Relaxed structures: Pnma CaTiO3(100) on F-43m BeSe(110)

1 cell of CaTiO3(100) on 2 of BeSe(110), with [001] along [001]; the film is strained by −3.9% and −4.3% in the plane and +3.1% along its normal. The learned potential PET-MAD placed the film on the substrate, for up to three pairs of terminations. DFT then relaxed up to 6 Å on each side of the interface, with the rest of the substrate held and the rest of the film rigid, and the same atoms of each slab alone.

The interface (20 Be, 14 Ca, 42 O, 20 Se and 14 Ti atoms), relaxed in r2SCAN+rVV10:
110
Lattice="0 5.1555 0 -7.291 0 0 0 0 50.4" pbc="T T F"
Se -7.289 1.208 6.772
Se -3.643 1.208 6.772
Be -5.466 2.209 7.32
Be -1.821 2.209 7.32
Be -7.288 0.011 8.65
Be -3.643 0.011 8.65
Se -5.467 3.871 8.712
Se -1.821 3.871 8.712
Se -7.29 1.28 10.519
Se -3.645 1.28 10.519
Be -5.467 2.573 10.541
Be -1.821 2.573 10.541
Be -3.646 0 12.34
Be 0 0 12.34
Se -5.468 3.867 12.34
Se -1.823 3.867 12.34
Se -3.646 1.289 14.163
Se 0 1.289 14.163
Be -5.468 2.578 14.163
Be -1.823 2.578 14.163
Be -3.646 0 15.986
Be 0 0 15.986
Se -5.468 3.867 15.986
Se -1.823 3.867 15.986
Se -3.646 1.289 17.809
Se 0 1.289 17.809
Be -5.468 2.578 17.809
Be -1.823 2.578 17.809
Se -5.468 3.859 19.629
Se -1.822 3.874 19.605
Be -7.284 5.152 19.631
Be -3.651 5.152 19.631
Be -1.822 2.566 21.39
Se -3.642 1.285 21.455
Se -0.001 1.286 21.455
Be -5.467 2.586 21.459
Se -1.821 3.717 23.229
Be -3.52 0.034 23.316
Be -0.12 0.034 23.316
Se -5.466 3.921 23.273
O -3.491 0.771 24.723
O -0.145 0.771 24.723
Ca -5.463 1.915 25.255
Ca -1.817 2.028 25.76
O -1.817 4.256 26.107
Ti -3.624 4.673 26.129
Ti -0.01 4.672 26.129
O -5.462 5.058 26.289
O -6.946 2.922 26.854
O -3.979 2.922 26.854
O -3.362 0.452 27.678
O -0.271 0.452 27.678
O -1.817 2.539 28.455
Ti -7.29 2.135 28.609
Ti -3.635 2.136 28.608
Ca -5.463 4.687 28.551
O -5.462 1.735 28.836
Ca -1.816 4.738 29.076
O -7.004 3.609 29.833
O -3.92 3.61 29.832
O -3.331 1.048 30.318
O -0.303 1.047 30.318
Ca -5.46 2.182 31.163
O -1.817 4.245 31.344
Ti -7.285 4.687 31.481
Ti -3.639 4.689 31.48
O -5.462 5.13 31.615
Ca -1.817 2.039 31.796
O -3.957 3.164 32.65
O -6.967 3.164 32.65
O -3.322 0.587 33.115
O -0.315 0.586 33.114
Ca -5.463 4.615 33.97
O -1.816 2.552 34.151
Ti -7.284 2.111 34.286
Ti -3.639 2.109 34.286
O -5.462 1.667 34.422
Ca -1.815 4.761 34.604
O -6.966 3.634 35.456
O -3.959 3.634 35.456
O -3.32 1.057 35.922
O -0.311 1.054 35.921
Ca -5.46 2.182 36.776
O -1.817 4.245 36.956
Ti -7.285 4.687 37.093
Ti -3.639 4.689 37.093
O -5.462 5.13 37.228
Ca -1.817 2.039 37.409
O -6.967 3.164 38.263
O -3.957 3.164 38.262
O -3.303 0.58 38.731
O -0.332 0.581 38.73
Ca -5.462 4.579 39.549
O -1.817 2.581 39.761
Ti -3.618 2.042 39.912
Ti -0.013 2.043 39.913
O -5.462 1.699 40.015
Ca -1.817 4.771 40.251
O -7.009 3.68 41.07
O -3.915 3.68 41.07
O -3.358 1.066 41.499
O -0.275 1.065 41.498
Ca -5.461 2.03 42.397
Ti -7.212 4.46 42.729
Ti -3.712 4.46 42.728
Ca -1.818 1.958 43.026
O -1.816 4.748 43.051
O -5.462 5.088 43.12
O -7.167 2.958 43.632
O -3.757 2.959 43.632

The strained slab of Pnma CaTiO3(100) alone (14 Ca, 42 O and 14 Ti atoms), relaxed in r2SCAN+rVV10:
70
Lattice="0 5.1555 0 -7.291 0 0 0 0 32" pbc="T T F"
O -3.51 1.254 6.653
O -0.121 1.254 6.653
O -1.816 4.267 7.163
Ca -5.461 2.243 7.253
O -5.461 4.642 7.258
Ti -3.559 4.91 7.553
Ti -0.072 4.91 7.554
Ca -1.815 2.179 7.902
O -7.004 3.145 8.776
O -3.919 3.145 8.775
O -3.356 0.536 9.214
O -0.275 0.535 9.214
Ca -5.462 4.593 10.01
O -1.816 2.514 10.28
Ti -7.261 2.174 10.373
Ti -3.661 2.175 10.372
O -5.461 1.626 10.519
Ca -1.816 4.792 10.745
O -6.941 3.641 11.54
O -3.981 3.642 11.539
O -3.319 1.054 12.037
O -0.313 1.054 12.036
Ca -5.46 2.192 12.875
O -1.816 4.255 13.056
Ti -7.284 4.697 13.193
Ti -3.638 4.699 13.192
O -5.462 5.14 13.327
Ca -1.816 2.048 13.508
O -6.966 3.174 14.362
O -3.956 3.173 14.361
O -3.321 0.597 14.827
O -0.314 0.595 14.826
Ca -5.462 4.625 15.682
O -1.816 2.561 15.862
Ti -7.283 2.12 15.998
Ti -3.638 2.119 15.998
O -5.461 1.677 16.133
Ca -1.814 4.77 16.315
O -6.965 3.643 17.168
O -3.958 3.643 17.167
O -3.319 1.067 17.634
O -0.31 1.064 17.632
Ca -5.46 2.192 18.487
O -1.816 4.255 18.668
Ti -7.284 4.697 18.805
Ti -3.638 4.699 18.804
O -5.462 5.14 18.939
Ca -1.816 2.048 19.12
O -6.966 3.174 19.974
O -3.956 3.173 19.974
O -3.302 0.59 20.442
O -0.331 0.59 20.442
Ca -5.461 4.589 21.26
O -1.816 2.591 21.473
Ti -3.618 2.052 21.623
Ti -0.012 2.053 21.625
O -5.461 1.709 21.726
Ca -1.816 4.781 21.962
O -7.008 3.69 22.782
O -3.914 3.69 22.782
O -3.357 1.075 23.21
O -0.274 1.075 23.209
Ca -5.46 2.039 24.108
Ti -7.212 4.47 24.441
Ti -3.711 4.47 24.44
Ca -1.817 1.968 24.738
O -1.815 4.757 24.762
O -5.461 5.097 24.832
O -7.166 2.968 25.344
O -3.756 2.969 25.344
